Crystal record: CaAlCuS3 (Cmcm)

This crystal was built from CaScCuS3 (Cmcm; itself a constructed crystal) by replacing Sc by Al.

How was it computed?
VASP relaxed the cell in r2SCAN, with PBE PAW potentials (Al, S, Ca_sv, Cu), a 500 eV cutoff, Gaussian smearing of 0.02 eV. That geometry also served for the hybrid HSE06 (VASP). A copy was also relaxed with PBEsol (VASP).

Computing times, on virtual CPUs of a shared AMD EPYC server
Method | k-points | One run
r2SCAN (VASP) | 7×7×3 | 4.6 min on 16 CPUs
PBEsol (VASP) | 7×7×3 | 2.6 min on 4 CPUs
HSE06 (VASP) | 4×4×2 | 12 min on 16 CPUs
One run is the wall time to compute the 12-atom cell from scratch, at fixed geometry with those k-points, plus any analysis of its bands, orbitals and charges, which differs between methods.

A machine-learned potential finds that this structure, once disturbed, distorts and gains at least 14 meV per atom. The formation energy's elemental references include the S8 molecule.

What does the calculation predict?
Property | r2SCAN | HSE06 | PBEsol
Band gap (eV) | 1.58 | 2.21 | 1.23
Formation energy (eV/atom) | −1.284 | n/a | −1.168
Volume per atom (Å³) | 17.72 | n/a | 17.20
Harmonic-mean electron mass (m_e) | 0.620 | n/a | n/a

In r2SCAN the gap is indirect; the valence edge is mainly Cu d and S p; the conduction edge is mainly Al s and S p.

What is known of its stability?
At 0 K, the machine-learned potential MACE-MPA-0 finds it unstable, with imaginary vibration at the zone centre (down to 83i cm⁻¹).

Where are the atoms?
The crystal is orthorhombic (Cmcm). Its primitive cell in POSCAR format:
CaAlCuS3
1.0
-5.3296 -3.4976 0
6.3747 0.0187 0
0 0 9.5811
S Ca Al Cu
6 2 2 2
Direct
0.0774 0.9226 0.25
0.9226 0.0774 0.75
0.6302 0.3698 0.5473
0.3698 0.6302 0.4527
0.3698 0.6302 0.0473
0.6302 0.3698 0.9527
0.75 0.25 0.25
0.25 0.75 0.75
0 0 0
0 0 0.5
0.4635 0.5365 0.25
0.5365 0.4635 0.75